Relaxed structures from a DFT study of these cases:
- RuO4 adsorbed on a full inhibitor layer of trimethylamine (bound by NMe3 → C3H8N* + ½ H2; 3.2 per nm²) on bare Ru(0001)
- the reaction RuO4 → RuO3* + O* at a full inhibitor layer of trimethylamine (bound by NMe3 → C3H8N* + ½ H2; 3.2 per nm²) on bare Ru(0001)
- RuO4 adsorbed on a full inhibitor layer of trimethylamine (bound by NMe3 → C3H8N* + ½ H2; 3.2 per nm²), less one molecule per cell, on bare Ru(0001)
- the reaction RuO4 → RuO3* + O* at a full inhibitor layer of trimethylamine (bound by NMe3 → C3H8N* + ½ H2; 3.2 per nm²), less one molecule per cell, on bare Ru(0001)

They can include metastable forms and reference structures, such as a clean host or a free molecule. Learned potentials proposed many of the starting structures, and made any amorphous part.

A slab (C15H40N5O4Ru101), relaxed in r2SCAN+rVV10 with the first 50 atoms held:
165
Lattice="13.485 0 0 -6.7425 11.6784 0 0 0 22.5" pbc="T T F"
Ru 0 1.557 6
Ru 2.697 1.557 6
Ru 5.394 1.557 6
Ru 8.091 1.557 6
Ru 10.788 1.557 6
Ru -1.349 3.893 6
Ru 1.348 3.893 6
Ru 4.045 3.893 6
Ru 6.742 3.893 6
Ru 9.439 3.893 6
Ru -2.697 6.229 6
Ru 0 6.229 6
Ru 2.697 6.229 6
Ru 5.394 6.229 6
Ru 8.091 6.229 6
Ru -4.046 8.564 6
Ru -1.349 8.564 6
Ru 1.348 8.564 6
Ru 4.045 8.564 6
Ru 6.742 8.564 6
Ru -5.394 10.9 6
Ru -2.697 10.9 6
Ru 0 10.9 6
Ru 2.697 10.9 6
Ru 5.394 10.9 6
Ru 1.348 0.779 8.126
Ru 4.045 0.779 8.126
Ru 6.742 0.779 8.126
Ru 9.439 0.779 8.126
Ru 12.136 0.779 8.126
Ru 0 3.114 8.126
Ru 2.697 3.114 8.126
Ru 5.394 3.114 8.126
Ru 8.091 3.114 8.126
Ru 10.788 3.114 8.126
Ru -1.349 5.45 8.126
Ru 1.348 5.45 8.126
Ru 4.045 5.45 8.126
Ru 6.742 5.45 8.126
Ru 9.439 5.45 8.126
Ru -2.697 7.786 8.126
Ru 0 7.786 8.126
Ru 2.697 7.786 8.126
Ru 5.394 7.786 8.126
Ru 8.091 7.786 8.126
Ru -4.046 10.121 8.126
Ru -1.349 10.121 8.126
Ru 1.348 10.121 8.126
Ru 4.045 10.121 8.126
Ru 6.742 10.121 8.126
Ru -0.011 1.566 10.227
Ru 5.392 1.552 10.249
Ru 8.1 1.569 10.242
Ru 10.776 1.564 10.233
Ru 6.742 3.886 10.235
Ru -2.702 6.233 10.244
Ru 2.697 6.225 10.219
Ru -4.038 8.555 10.241
Ru -1.34 8.559 10.247
Ru 1.351 8.552 10.239
Ru 4.048 8.563 10.239
Ru -5.395 10.889 10.238
Ru -2.693 10.882 10.246
Ru 5.392 10.906 10.239
Ru 2.704 1.566 10.252
Ru -1.351 3.883 10.253
Ru 1.359 3.876 10.263
Ru 4.04 3.888 10.251
Ru 9.436 3.908 10.254
Ru -0.004 6.234 10.262
Ru 5.393 6.231 10.279
Ru 8.097 6.218 10.265
Ru 6.749 8.566 10.252
Ru -0.004 10.9 10.263
Ru 2.7 10.913 10.253
Ru 4.055 0.711 12.272
Ru 1.317 0.794 12.269
Ru 6.756 0.788 12.31
Ru 12.207 0.803 12.329
Ru 5.329 3.072 12.321
Ru 8.079 3.055 12.326
Ru 10.822 3.102 12.276
Ru -0.016 3.152 12.285
Ru -1.331 5.42 12.281
Ru 1.336 5.417 12.269
Ru 3.987 5.479 12.324
Ru -2.774 7.804 12.339
Ru 2.667 7.84 12.302
Ru 8.078 7.784 12.319
Ru -4.015 10.126 12.272
Ru -1.386 10.121 12.288
Ru 1.348 10.087 12.294
Ru 4.051 10.158 12.266
Ru 6.728 10.156 12.325
Ru 9.463 0.772 12.361
Ru 2.712 3.072 12.405
Ru 6.762 5.378 12.363
Ru 9.488 5.448 12.388
Ru 0.008 7.768 12.36
Ru 5.372 7.846 12.396
O 6.782 7.985 13.892
C -0.147 0.518 14.119
H 0.962 0.797 14.131
C 7.805 2.007 14.148
C 1.914 8.66 14.113
H 6.954 1.25 14.219
O 4.012 5.743 14.219
H 1.624 9.762 14.166
O 6.678 5.363 14.292
H -1.379 5.907 14.283
C 4.804 2.995 14.388
C -3.383 7.453 14.351
H 3.698 0.575 14.464
N 9.01 1.242 14.548
H 10.174 2.975 14.472
H 1.731 6.091 14.485
N 0.701 7.918 14.539
H 4.452 10.785 14.496
N 6.548 10.773 14.506
N 3.365 2.688 14.598
N 10.015 5.991 14.598
H -4.353 7.881 14.61
Ru 5.495 6.76 14.71
H 5.035 3.981 14.773
H -0.505 1.174 14.932
H 5.396 2.249 14.923
H 7.509 2.749 14.91
H 2.698 8.615 14.889
H -4.888 10.495 14.888
H -2.091 4.426 15.024
C -2.146 5.51 14.982
H -2.643 7.911 15.02
H -0.5 9.585 14.989
C 3.281 1.332 15.15
C 10.006 2.127 15.15
C 1.132 6.675 15.191
C 5.274 10.494 15.17
H 1.095 11.301 15.17
H 10.937 1.589 15.31
H 2.852 4.598 15.302
H 2.251 1.073 15.373
H 5.2 9.445 15.439
C -5.845 10.371 15.404
C 8.66 0.222 15.55
H 0.277 6.096 15.524
H 8.138 6.148 15.524
C -0.092 8.705 15.495
H 1.633 3.325 15.595
C 2.699 3.565 15.581
C 9.107 5.707 15.721
H 7.511 9.325 15.671
H 8.972 4.632 15.832
H 2.772 11.26 15.762
H -0.916 8.102 15.873
H -1.872 5.925 15.965
H 1.782 6.905 16.048
H 3.866 1.287 16.08
H 9.633 2.523 16.107
H 5.191 11.106 16.082
O 5.152 7.446 16.237
H 0.538 9.013 16.341
H -5.857 10.989 16.314
H 8.338 0.715 16.478
H 3.129 3.398 16.579
H 9.533 6.125 16.644

A slab (C15H40N5O4Ru101), relaxed in r2SCAN+rVV10 with the first 50 atoms held:
165
Lattice="13.485 0 0 -6.7425 11.6784 0 0 0 22.5" pbc="T T F"
Ru 0 1.557 6
Ru 2.697 1.557 6
Ru 5.394 1.557 6
Ru 8.091 1.557 6
Ru 10.788 1.557 6
Ru -1.349 3.893 6
Ru 1.348 3.893 6
Ru 4.045 3.893 6
Ru 6.742 3.893 6
Ru 9.439 3.893 6
Ru -2.697 6.229 6
Ru 0 6.229 6
Ru 2.697 6.229 6
Ru 5.394 6.229 6
Ru 8.091 6.229 6
Ru -4.046 8.564 6
Ru -1.349 8.564 6
Ru 1.348 8.564 6
Ru 4.045 8.564 6
Ru 6.742 8.564 6
Ru -5.394 10.9 6
Ru -2.697 10.9 6
Ru 0 10.9 6
Ru 2.697 10.9 6
Ru 5.394 10.9 6
Ru 1.348 0.779 8.126
Ru 4.045 0.779 8.126
Ru 6.742 0.779 8.126
Ru 9.439 0.779 8.126
Ru 12.136 0.779 8.126
Ru 0 3.114 8.126
Ru 2.697 3.114 8.126
Ru 5.394 3.114 8.126
Ru 8.091 3.114 8.126
Ru 10.788 3.114 8.126
Ru -1.349 5.45 8.126
Ru 1.348 5.45 8.126
Ru 4.045 5.45 8.126
Ru 6.742 5.45 8.126
Ru 9.439 5.45 8.126
Ru -2.697 7.786 8.126
Ru 0 7.786 8.126
Ru 2.697 7.786 8.126
Ru 5.394 7.786 8.126
Ru 8.091 7.786 8.126
Ru -4.046 10.121 8.126
Ru -1.349 10.121 8.126
Ru 1.348 10.121 8.126
Ru 4.045 10.121 8.126
Ru 6.742 10.121 8.126
Ru 0.019 1.564 10.229
Ru 2.698 1.569 10.23
Ru 8.098 1.569 10.242
Ru 10.776 1.557 10.25
Ru -1.348 3.881 10.245
Ru 4.046 3.879 10.248
Ru 6.752 3.899 10.235
Ru 9.444 3.886 10.245
Ru -2.701 6.228 10.226
Ru 2.703 6.234 10.241
Ru 4.026 8.566 10.235
Ru 6.759 8.557 10.229
Ru -5.38 10.905 10.242
Ru 5.391 10.893 10.234
Ru 5.399 1.561 10.25
Ru 1.365 3.885 10.265
Ru 0.012 6.233 10.254
Ru 5.393 6.243 10.254
Ru 8.102 6.239 10.27
Ru 1.363 8.538 10.264
Ru -4.069 8.554 10.255
Ru -1.336 8.557 10.259
Ru -2.696 10.884 10.253
Ru -0.01 10.9 10.258
Ru 2.695 10.906 10.251
Ru 4.04 0.715 12.266
Ru 1.279 0.799 12.336
Ru 6.753 0.785 12.307
Ru 12.173 0.785 12.285
Ru 5.341 3.104 12.331
Ru 8.075 3.079 12.343
Ru 10.821 3.12 12.272
Ru -0.006 3.16 12.286
Ru -1.331 5.41 12.262
Ru 1.317 5.436 12.28
Ru 6.71 5.429 12.308
Ru 9.481 5.397 12.339
Ru -2.745 7.818 12.291
Ru 5.494 7.841 12.349
Ru -4.024 10.149 12.284
Ru -1.372 10.13 12.284
Ru 1.321 10.087 12.301
Ru 6.794 10.155 12.306
Ru 4.055 10.266 12.3
Ru 9.448 0.758 12.372
Ru 2.709 3.067 12.401
Ru 4.047 5.419 12.359
Ru -0.019 7.752 12.363
Ru 8.121 7.686 12.563
Ru 2.649 7.779 12.579
O 4.146 8.782 13.504
O 3.493 6.331 14.025
O 6.621 7.718 14.032
C 0.1 0.467 14.117
H 12.473 0.785 14.132
H 6.977 1.239 14.212
C 7.827 1.999 14.16
C -3.979 7.322 14.167
H -2.932 7.809 14.172
C 1.608 8.669 14.199
H 1.346 9.779 14.166
C 4.827 2.995 14.389
Ru 5.382 6.245 14.436
H 3.736 0.647 14.492
N 9.029 1.22 14.549
H 10.284 2.906 14.505
N 9.709 5.888 14.493
H -1.685 6.069 14.474
N 6.814 10.715 14.505
N 3.374 2.742 14.564
N 0.38 7.97 14.593
H -4.572 10.473 14.616
H 1.302 6.083 14.735
H -0.769 9.717 14.846
H 5.377 2.191 14.884
H 5.097 3.92 14.892
H 7.726 5.342 14.886
H 4.752 10.729 14.891
H 0.429 1.107 14.952
H 7.524 2.706 14.951
H -4.429 7.839 15.023
H 2.36 8.648 15.005
C 3.239 1.398 15.13
C -2.474 5.673 15.126
H 2.197 1.131 15.227
C 10.044 2.069 15.173
H 2.882 4.696 15.168
C -5.465 10.32 15.235
H 1.077 11.308 15.178
H -2.295 4.612 15.287
H 10.946 1.49 15.366
C 8.673 5.396 15.404
C 0.744 6.773 15.367
C -0.488 8.826 15.417
C 5.671 10.416 15.385
C 8.687 0.179 15.533
H 1.664 3.458 15.546
C 2.734 3.676 15.508
H 7.923 9.27 15.496
H 5.621 9.344 15.564
H 8.937 4.399 15.743
H -0.147 6.28 15.743
H -1.395 8.285 15.684
H 2.783 11.174 15.668
O 5.824 5.717 16.011
H 3.73 1.368 16.114
H 9.665 2.472 16.124
H -2.437 6.201 16.092
H 1.383 7.059 16.213
H -5.367 10.916 16.155
H 8.574 6.062 16.27
H 0.038 9.123 16.336
H 5.79 10.961 16.333
H 8.436 0.648 16.494
H 3.178 3.559 16.506

A slab (C12H32N4O4Ru101), relaxed in r2SCAN+rVV10 with the first 50 atoms held:
153
Lattice="13.485 0 0 -6.7425 11.6784 0 0 0 22.5" pbc="T T F"
Ru 0 1.557 6
Ru 2.697 1.557 6
Ru 5.394 1.557 6
Ru 8.091 1.557 6
Ru 10.788 1.557 6
Ru -1.349 3.893 6
Ru 1.348 3.893 6
Ru 4.045 3.893 6
Ru 6.742 3.893 6
Ru 9.439 3.893 6
Ru -2.697 6.229 6
Ru 0 6.229 6
Ru 2.697 6.229 6
Ru 5.394 6.229 6
Ru 8.091 6.229 6
Ru -4.046 8.564 6
Ru -1.349 8.564 6
Ru 1.348 8.564 6
Ru 4.045 8.564 6
Ru 6.742 8.564 6
Ru -5.394 10.9 6
Ru -2.697 10.9 6
Ru 0 10.9 6
Ru 2.697 10.9 6
Ru 5.394 10.9 6
Ru 1.348 0.779 8.126
Ru 4.045 0.779 8.126
Ru 6.742 0.779 8.126
Ru 9.439 0.779 8.126
Ru 12.136 0.779 8.126
Ru 0 3.114 8.126
Ru 2.697 3.114 8.126
Ru 5.394 3.114 8.126
Ru 8.091 3.114 8.126
Ru 10.788 3.114 8.126
Ru -1.349 5.45 8.126
Ru 1.348 5.45 8.126
Ru 4.045 5.45 8.126
Ru 6.742 5.45 8.126
Ru 9.439 5.45 8.126
Ru -2.697 7.786 8.126
Ru 0 7.786 8.126
Ru 2.697 7.786 8.126
Ru 5.394 7.786 8.126
Ru 8.091 7.786 8.126
Ru -4.046 10.121 8.126
Ru -1.349 10.121 8.126
Ru 1.348 10.121 8.126
Ru 4.045 10.121 8.126
Ru 6.742 10.121 8.126
Ru -0.018 1.556 10.245
Ru 5.387 1.557 10.238
Ru 8.095 1.572 10.243
Ru 10.781 1.565 10.241
Ru 4.045 3.882 10.241
Ru 6.748 3.891 10.232
Ru 0.005 6.223 10.216
Ru 5.395 6.242 10.249
Ru 8.096 6.222 10.244
Ru -4.039 8.567 10.241
Ru -1.347 8.572 10.229
Ru 1.363 8.566 10.244
Ru 4.052 8.563 10.245
Ru -5.396 10.891 10.246
Ru 2.701 1.564 10.264
Ru -1.36 3.894 10.26
Ru 1.355 3.884 10.255
Ru 9.436 3.893 10.251
Ru -2.689 6.235 10.262
Ru 2.693 6.238 10.262
Ru 6.733 8.562 10.261
Ru -2.695 10.892 10.266
Ru -0.004 10.91 10.252
Ru 2.699 10.908 10.263
Ru 5.393 10.911 10.253
Ru 4.043 0.744 12.286
Ru 1.323 0.8 12.303
Ru 6.733 0.824 12.309
Ru 9.442 0.769 12.349
Ru -0.031 3.126 12.287
Ru 10.826 3.124 12.288
Ru 5.337 3.176 12.337
Ru 4.068 5.444 12.303
Ru -1.317 5.454 12.307
Ru 1.317 5.469 12.294
Ru 6.755 5.466 12.27
Ru -2.811 7.801 12.348
Ru -0.018 7.816 12.333
Ru 5.4 7.759 12.288
Ru 8.095 7.791 12.309
Ru -1.36 10.098 12.332
Ru 1.307 10.102 12.292
Ru 4.037 10.129 12.282
Ru 6.728 10.107 12.325
Ru -4.013 10.159 12.288
Ru 12.196 0.786 12.362
Ru 2.685 3.118 12.353
Ru 8.058 3.074 12.354
Ru 9.453 5.419 12.354
Ru 2.75 7.802 12.414
O 0.149 6.369 13.825
O 0.121 9.241 13.871
C 7.729 1.923 14.136
C -3.944 7.427 14.144
C -0.177 0.384 14.158
H 0.914 0.716 14.223
H 6.849 1.175 14.187
C 4.531 3.982 14.16
H 4.311 5.101 14.235
H 8.45 7.764 14.215
O 2.578 7.898 14.328
N 8.932 1.133 14.506
N 3.255 3.299 14.502
N 9.534 5.989 14.519
H 4.487 10.54 14.498
N 6.587 10.61 14.479
H 4.189 1.409 14.616
H 10.143 2.843 14.597
H 7.445 5.863 14.769
H -1.857 6.028 14.766
H 2.215 5.097 14.86
H -3.482 8.046 14.93
H -4.835 10.485 14.876
H 1.098 11.045 14.886
H 12.871 0.971 14.983
H 7.428 2.598 14.956
H 5.279 3.866 14.963
Ru 0.854 7.798 15.057
C 5.333 10.185 15.107
C 3.524 2.045 15.214
C 9.898 1.973 15.217
H 5.291 9.097 15.173
C 2.371 4.131 15.343
C 8.359 5.626 15.325
C -2.742 5.682 15.3
H 10.805 1.405 15.412
H 2.591 1.516 15.397
C -5.784 10.256 15.37
C 1.842 11.671 15.377
H 1.406 3.635 15.451
H 8.38 4.556 15.529
H 10.822 4.609 15.462
H 7.66 9.191 15.595
H 2.729 11.072 15.576
H 5.237 10.628 16.11
H 4.018 2.261 16.173
H 9.468 2.321 16.169
H 8.179 0.366 16.328
H 2.826 4.286 16.33
H -2.792 6.195 16.27
H 8.364 6.183 16.273
H -5.858 10.826 16.307
O 0.608 7.717 16.711

A slab (C12H32N4O4Ru101), relaxed in r2SCAN+rVV10 with the first 50 atoms held:
153
Lattice="13.485 0 0 -6.7425 11.6784 0 0 0 22.5" pbc="T T F"
Ru 0 1.557 6
Ru 2.697 1.557 6
Ru 5.394 1.557 6
Ru 8.091 1.557 6
Ru 10.788 1.557 6
Ru -1.349 3.893 6
Ru 1.348 3.893 6
Ru 4.045 3.893 6
Ru 6.742 3.893 6
Ru 9.439 3.893 6
Ru -2.697 6.229 6
Ru 0 6.229 6
Ru 2.697 6.229 6
Ru 5.394 6.229 6
Ru 8.091 6.229 6
Ru -4.046 8.564 6
Ru -1.349 8.564 6
Ru 1.348 8.564 6
Ru 4.045 8.564 6
Ru 6.742 8.564 6
Ru -5.394 10.9 6
Ru -2.697 10.9 6
Ru 0 10.9 6
Ru 2.697 10.9 6
Ru 5.394 10.9 6
Ru 1.348 0.779 8.126
Ru 4.045 0.779 8.126
Ru 6.742 0.779 8.126
Ru 9.439 0.779 8.126
Ru 12.136 0.779 8.126
Ru 0 3.114 8.126
Ru 2.697 3.114 8.126
Ru 5.394 3.114 8.126
Ru 8.091 3.114 8.126
Ru 10.788 3.114 8.126
Ru -1.349 5.45 8.126
Ru 1.348 5.45 8.126
Ru 4.045 5.45 8.126
Ru 6.742 5.45 8.126
Ru 9.439 5.45 8.126
Ru -2.697 7.786 8.126
Ru 0 7.786 8.126
Ru 2.697 7.786 8.126
Ru 5.394 7.786 8.126
Ru 8.091 7.786 8.126
Ru -4.046 10.121 8.126
Ru -1.349 10.121 8.126
Ru 1.348 10.121 8.126
Ru 4.045 10.121 8.126
Ru 6.742 10.121 8.126
Ru -0.02 1.555 10.244
Ru 5.39 1.554 10.234
Ru 8.093 1.561 10.244
Ru 10.782 1.551 10.246
Ru 4.045 3.875 10.242
Ru 6.746 3.893 10.23
Ru 9.439 3.895 10.241
Ru -2.689 6.239 10.248
Ru 0.01 6.233 10.24
Ru 2.689 6.193 10.244
Ru 5.396 6.236 10.246
Ru 8.097 6.219 10.246
Ru -4.04 8.567 10.239
Ru -1.339 8.575 10.234
Ru 1.327 8.575 10.24
Ru 4.077 8.581 10.226
Ru -5.398 10.883 10.25
Ru 2.705 1.561 10.258
Ru -1.353 3.887 10.26
Ru 1.351 3.875 10.251
Ru 6.738 8.564 10.268
Ru -2.691 10.891 10.263
Ru -0.003 10.896 10.266
Ru 2.707 10.9 10.257
Ru 5.4 10.905 10.256
Ru 2.806 7.709 12.243
Ru 4.051 0.74 12.283
Ru 1.327 0.795 12.291
Ru 6.738 0.832 12.313
Ru 9.425 0.786 12.347
Ru -0.042 3.134 12.292
Ru 8.06 3.086 12.331
Ru 10.819 3.103 12.283
Ru 5.344 3.166 12.328
Ru -1.334 5.439 12.276
Ru 4.074 5.437 12.315
Ru 9.459 5.423 12.346
Ru 1.302 5.494 12.338
Ru 6.749 5.469 12.268
Ru -2.788 7.792 12.331
Ru 5.39 7.756 12.291
Ru 8.113 7.788 12.312
Ru -1.358 10.11 12.334
Ru 3.979 10.073 12.35
Ru -4.004 10.154 12.286
Ru 12.211 0.786 12.373
Ru 2.69 3.108 12.356
Ru -0.054 7.729 12.44
Ru 6.718 10.098 12.352
Ru 1.369 10.151 12.434
O 0.078 9.283 13.838
O 0.594 6.53 13.97
O 2.743 9.97 13.969
C 7.722 2.026 14.142
C 4.522 3.995 14.148
C -3.892 7.43 14.137
C -0.103 0.412 14.151
H 0.977 0.793 14.2
H 6.852 1.27 14.188
H 4.271 5.109 14.239
H 8.495 7.74 14.221
Ru 1.775 8.222 14.339
H 10.154 2.941 14.485
N 3.272 3.275 14.503
N 9.625 5.993 14.505
N 6.708 10.652 14.516
N 8.91 1.248 14.564
H 4.254 1.401 14.569
H -1.749 6.077 14.631
H -4.672 10.549 14.707
H 4.63 10.624 14.849
H 7.394 2.72 14.936
H 5.284 3.901 14.941
H 2.191 5.042 14.945
H 7.557 5.844 14.86
H -3.43 8.057 14.917
H -0.552 1.011 14.961
C 3.59 2.018 15.19
C 9.917 2.117 15.173
C -2.6 5.7 15.207
H 1.034 11.251 15.175
C -5.572 10.336 15.297
C 5.539 10.257 15.318
H 2.674 1.467 15.394
H 10.82 1.545 15.379
C 2.385 4.065 15.383
H -2.49 4.63 15.36
C 8.497 5.621 15.373
H 5.48 9.169 15.379
H 1.437 3.536 15.496
C 8.517 0.255 15.586
H 8.538 4.555 15.585
H 7.9 9.281 15.566
O 2.636 7.609 15.67
H 2.639 11.356 15.904
H 4.105 2.232 16.137
H 9.535 2.551 16.111
H -2.595 6.212 16.18
H -5.553 10.94 16.215
H 8.544 6.186 16.315
H 5.63 10.679 16.33
H 8.089 0.793 16.443
H 2.858 4.198 16.365

A slab (C12H32N4O4Ru101), relaxed in r2SCAN+rVV10 with the first 50 atoms held:
153
Lattice="13.485 0 0 -6.7425 11.6784 0 0 0 22.5" pbc="T T F"
Ru 0 1.557 6
Ru 2.697 1.557 6
Ru 5.394 1.557 6
Ru 8.091 1.557 6
Ru 10.788 1.557 6
Ru -1.349 3.893 6
Ru 1.348 3.893 6
Ru 4.045 3.893 6
Ru 6.742 3.893 6
Ru 9.439 3.893 6
Ru -2.697 6.229 6
Ru 0 6.229 6
Ru 2.697 6.229 6
Ru 5.394 6.229 6
Ru 8.091 6.229 6
Ru -4.046 8.564 6
Ru -1.349 8.564 6
Ru 1.348 8.564 6
Ru 4.045 8.564 6
Ru 6.742 8.564 6
Ru -5.394 10.9 6
Ru -2.697 10.9 6
Ru 0 10.9 6
Ru 2.697 10.9 6
Ru 5.394 10.9 6
Ru 1.348 0.779 8.126
Ru 4.045 0.779 8.126
Ru 6.742 0.779 8.126
Ru 9.439 0.779 8.126
Ru 12.136 0.779 8.126
Ru 0 3.114 8.126
Ru 2.697 3.114 8.126
Ru 5.394 3.114 8.126
Ru 8.091 3.114 8.126
Ru 10.788 3.114 8.126
Ru -1.349 5.45 8.126
Ru 1.348 5.45 8.126
Ru 4.045 5.45 8.126
Ru 6.742 5.45 8.126
Ru 9.439 5.45 8.126
Ru -2.697 7.786 8.126
Ru 0 7.786 8.126
Ru 2.697 7.786 8.126
Ru 5.394 7.786 8.126
Ru 8.091 7.786 8.126
Ru -4.046 10.121 8.126
Ru -1.349 10.121 8.126
Ru 1.348 10.121 8.126
Ru 4.045 10.121 8.126
Ru 6.742 10.121 8.126
Ru 5.404 1.548 10.24
Ru 8.083 1.541 10.242
Ru -0.012 1.556 10.249
Ru 10.78 1.556 10.246
Ru 6.751 3.89 10.229
Ru 0.01 6.222 10.243
Ru -4.043 8.563 10.246
Ru -1.375 8.588 10.17
Ru 1.363 8.553 10.241
Ru -5.395 10.89 10.242
Ru 5.397 10.906 10.245
Ru 2.701 1.559 10.254
Ru -1.363 3.893 10.261
Ru 1.365 3.89 10.277
Ru 4.055 3.885 10.257
Ru 9.446 3.895 10.267
Ru -2.687 6.226 10.272
Ru 2.716 6.219 10.259
Ru 5.401 6.225 10.257
Ru 8.103 6.223 10.251
Ru 4.051 8.553 10.255
Ru 6.742 8.563 10.254
Ru -2.696 10.9 10.259
Ru 0.006 10.898 10.25
Ru 2.691 10.905 10.261
Ru -0.109 7.834 12.224
Ru 4.066 0.745 12.283
Ru 1.328 0.787 12.301
Ru -0.018 3.12 12.284
Ru 8.078 3.094 12.304
Ru 10.825 3.108 12.299
Ru 5.359 3.162 12.329
Ru 4.129 5.417 12.347
Ru 6.737 5.474 12.275
Ru 5.429 7.785 12.284
Ru 8.106 7.791 12.313
Ru 1.359 10.047 12.349
Ru -1.374 10.136 12.287
Ru 4.061 10.122 12.271
Ru 6.728 10.104 12.333
Ru -4.001 10.15 12.283
Ru 6.762 0.811 12.363
Ru 9.449 0.762 12.363
Ru 12.203 0.783 12.357
Ru 2.72 3.052 12.372
Ru -1.269 5.446 12.363
Ru 1.284 5.419 12.402
Ru 9.464 5.429 12.361
Ru -2.767 7.804 12.355
Ru 2.708 7.881 12.406
O 2.78 6.211 13.515
C 7.607 1.703 14.125
O 0.141 5.709 14.089
C -3.944 7.4 14.142
O 1.889 8.754 14.075
C -0.184 0.393 14.16
H 0.904 0.727 14.223
H 7.849 2.833 14.174
C 4.689 3.639 14.316
H 8.494 7.818 14.264
N 8.851 0.996 14.517
H 4.254 1.068 14.483
N 3.364 3.001 14.537
H 4.581 4.71 14.546
N 9.465 5.965 14.52
Ru 0.402 7.591 14.487
H 4.478 10.565 14.507
N 6.577 10.621 14.486
H 10.055 2.707 14.695
H 7.359 5.935 14.693
H -1.941 5.846 14.848
H 0.964 10.94 14.838
H 6.85 1.641 14.923
H -3.359 7.985 14.868
H -4.845 10.468 14.878
H 12.858 0.986 14.979
H 5.431 3.256 15.034
C 3.571 1.667 15.113
H 2.379 4.78 15.107
C 5.322 10.209 15.118
H 2.624 1.144 15.217
H 5.276 9.122 15.194
C 9.766 1.839 15.297
C 8.242 5.659 15.28
C 1.753 11.503 15.335
C -2.867 5.591 15.353
C -5.796 10.263 15.379
H 10.663 1.27 15.54
H 1.515 3.288 15.498
C 2.498 3.762 15.462
H 10.602 4.519 15.54
H 8.207 4.591 15.494
H 2.613 10.854 15.474
O -0.742 8.214 15.578
H 7.636 9.201 15.617
H 4.048 1.762 16.099
H 5.23 10.661 16.117
H 9.28 2.177 16.224
H 8.238 6.22 16.225
H 8.128 0.167 16.312
H -2.911 6.134 16.306
H -5.857 10.845 16.309
H 2.945 3.767 16.466
